Relaxed surfaces of AlBe2Te2Sb (Cc)

Miller indices refer to the conventional cell with roughly a = 7.1 Å, b = 12.4 Å, c = 7.1 Å, beta = 109.5°. A slab's termination, or an adsorbate's site, needn't be the most stable one. Unless it was free, the lattice is the bulk crystal's, which may come from another functional.

A (010) slab (4 Al, 8 Be, 4 Sb and 8 Te atoms), relaxed in r2SCAN+rVV10 with the first 8 atoms held:
24
Lattice="7.1189 0 0 -2.3657 6.726 0 0 0 24.8393" pbc="T T F"
Te -0.103 2.47 11.349
Al 2.399 3.378 11.344
Be 4.732 6.714 11.373
Sb 2.432 5.975 11.529
Te -1.132 5.838 13.311
Be 5.932 3.351 13.39
Te 3.61 2.475 13.544
Be 1.19 6.714 13.464
Te 2.362 5.882 7.046
Te -0.05 2.547 7.198
Be 2.063 3.564 7.714
Be 6.781 0.233 7.773
Sb 3.641 2.598 9.172
Be 5.943 3.319 9.248
Al 3.606 0.005 9.306
Te -1.264 5.819 9.324
Sb 0.101 2.575 15.297
Be 2.379 3.346 15.522
Te 2.286 5.826 15.502
Al -2.302 6.704 15.614
Be 3.187 0.19 17.07
Al 5.693 3.648 17.085
Te 3.4 2.52 17.625
Sb -1.254 6.074 17.958

A (010) slab (4 Al, 8 Be, 4 Sb and 8 Te atoms), relaxed in r2SCAN+rVV10:
24
Lattice="7.1189 0 0 -2.3657 6.726 0 0 0 24.6179" pbc="T T F"
Sb -1.226 6.091 6.939
Te 3.478 2.448 7.038
Be 3.268 0.14 7.676
Al 5.685 3.666 7.685
Be 2.459 3.288 9.137
Te 2.486 5.773 9.108
Be -2.265 6.608 9.113
Te 0.148 2.397 9.361
Sb 3.686 2.556 11.107
Be -1.125 3.287 11.319
Te -1.219 5.777 11.254
Al 1.289 6.68 11.322
Al 2.471 3.317 13.296
Be -2.307 6.65 13.299
Te -0.036 2.414 13.364
Sb 2.503 5.919 13.511
Te -1.035 5.76 15.257
Te 3.669 2.41 15.51
Be -1.082 3.245 15.505
Be 1.276 6.651 15.481
Al 6.868 0.303 16.933
Be 2.086 3.503 16.942
Te 2.295 5.811 17.58
Sb -0.043 2.728 17.679

A (33-1) slab (10 Al, 20 Be, 10 Sb and 20 Te atoms), relaxed in r2SCAN+rVV10 with the first 12 atoms held:
60
Lattice="7.1238 0 0 0.0108 20.1779 0 0 0 22.7292" pbc="T T F"
Be 2.682 0.014 11.336
Te 0.367 0.895 11.273
Be 0.305 3.377 11.334
Sb 0.137 10.843 11.32
Te 4.927 14.343 11.336
Be 5.023 16.83 11.332
Te 2.713 17.71 11.251
Be 5.081 6.741 11.368
Al 2.641 10.077 11.359
Al 0.314 13.44 11.385
Te 5.123 4.254 11.453
Sb 2.784 7.48 11.478
Sb 2.37 17.429 6.891
Te 5.005 4.268 7.037
Sb 5.032 13.991 7.014
Te 0.056 0.821 7.117
Te 2.7 7.632 7.063
Te 0.308 10.854 7.203
Al 4.692 16.456 7.613
Be 7.038 3.137 7.703
Be 4.732 6.541 7.743
Al 2.377 19.872 7.683
Be 2.392 9.922 7.791
Be 0.02 13.192 7.759
Be 6.255 10.141 9.23
Te 3.937 11.025 9.229
Be 3.932 13.543 9.166
Te 1.568 14.346 9.209
Be 1.517 16.848 9.168
Al 3.833 3.355 9.251
Sb 1.346 4.148 9.275
Al 1.528 6.74 9.283
Te 6.138 7.647 9.307
Be 6.274 20.151 9.272
Sb 3.984 0.758 9.413
Te 6.306 17.675 9.364
Te 1.516 4.269 13.324
Te 6.325 7.638 13.314
Te 3.781 0.927 13.372
Be 1.513 6.754 13.425
Be 6.282 10.144 13.444
Sb 6.136 17.589 13.351
Be 3.853 3.413 13.48
Te 3.953 10.997 13.504
Be 3.919 13.497 13.484
Sb 1.611 14.192 13.546
Al 1.494 16.795 13.472
Al 6.311 0.007 13.552
Al 4.684 6.424 14.943
Be 2.297 9.973 14.896
Be 7.101 13.228 14.968
Be 4.791 16.53 14.975
Be 2.438 19.96 14.995
Al 7.08 3.044 15.08
Te 0.207 10.88 15.535
Te 2.471 7.651 15.553
Te 5.011 14.217 15.561
Te 2.764 17.669 15.639
Sb 4.739 3.995 15.752
Sb 0.341 0.621 15.859

A (101) slab (10 Al, 20 Be, 10 Sb and 20 Te atoms), relaxed in r2SCAN+rVV10 with the first 12 atoms held:
60
Lattice="11.6274 0 0 0 12.3415 0 0 0 22.7233" pbc="T T F"
Be 8.734 1.031 11.34
Be 2.92 5.14 11.34
Te 1.513 7.178 11.258
Be 2.906 9.219 11.349
Be 8.72 9.293 11.349
Te 7.326 11.335 11.258
Al 2.901 1.002 11.386
Te 7.204 2.969 11.35
Te 1.39 3.202 11.35
Al 8.714 5.169 11.386
Sb 7.279 7.358 11.465
Sb 1.465 11.155 11.465
Sb 1.197 7.393 6.971
Sb 7.01 11.12 6.971
Te 7.298 7.165 7.057
Te 1.484 11.347 7.057
Te 1.309 2.977 7.16
Te 7.122 3.193 7.16
Al 8.287 0.882 7.693
Al 2.473 5.289 7.693
Be 2.5 9.253 7.725
Be 8.314 9.26 7.725
Be 2.543 1.025 7.765
Be 8.357 5.146 7.765
Te 4.454 1.01 9.197
Te 10.268 5.161 9.197
Be 0.069 7.221 9.154
Be 5.882 11.291 9.154
Be 0.008 3.102 9.254
Be 5.822 3.068 9.254
Al 5.841 7.178 9.281
Te 10.123 9.151 9.312
Te 4.31 9.361 9.312
Al 0.027 11.334 9.281
Sb 10.204 1.167 9.408
Sb 4.39 5.003 9.408
Te 10.27 1.012 13.32
Te 4.457 5.159 13.32
Be 0.021 3.069 13.434
Be 5.835 3.102 13.434
Te 4.325 9.145 13.386
Te 10.138 9.367 13.386
Sb 4.42 1.157 13.515
Sb 10.234 5.013 13.515
Al 0.07 7.193 13.545
Be 5.874 7.215 13.459
Be 0.06 11.297 13.459
Al 5.884 11.32 13.545
Be 2.544 0.975 14.943
Be 8.358 5.196 14.943
Al 8.283 0.94 15.016
Al 2.469 5.23 15.016
Be 8.341 9.208 14.973
Be 2.528 9.305 14.973
Te 7.192 7.182 15.535
Te 1.378 11.33 15.535
Te 1.316 2.951 15.552
Te 7.13 3.22 15.552
Sb 1.353 7.396 15.861
Sb 7.167 11.117 15.861

A (110) slab (4 Al, 8 Be, 4 Sb and 8 Te atoms), relaxed in r2SCAN+rVV10 with the first 9 atoms held:
24
Lattice="7.1299 0 0 1.181 7.0252 0 0 0 25.4338" pbc="T T F"
Be 2.352 5.956 10.459
Te 4.68 5.607 11.267
Be 4.742 0.71 11.409
Te 7.11 0.375 12.076
Be 1.177 2.522 12.395
Te 3.545 2.144 13.039
Be 4.735 4.286 13.373
Te 7.064 3.798 14.105
Al 1.187 6.133 14.416
Te 5.991 5.246 6.999
Be 5.899 0.002 8.001
Te 2.337 6.843 8.149
Al 2.264 1.983 8.965
Sb 4.819 1.768 9.199
Al 5.907 4.169 9.292
Sb 1.16 3.848 10.379
Sb 3.639 5.588 15.134
Al 3.518 0.949 15.399
Sb 6.029 0.697 16.208
Be 7.213 2.836 16.405
Be 3.852 4.128 16.979
Te 2.306 2.354 17.3
Be 6.579 5.941 17.483
Te 5.891 3.948 18.263
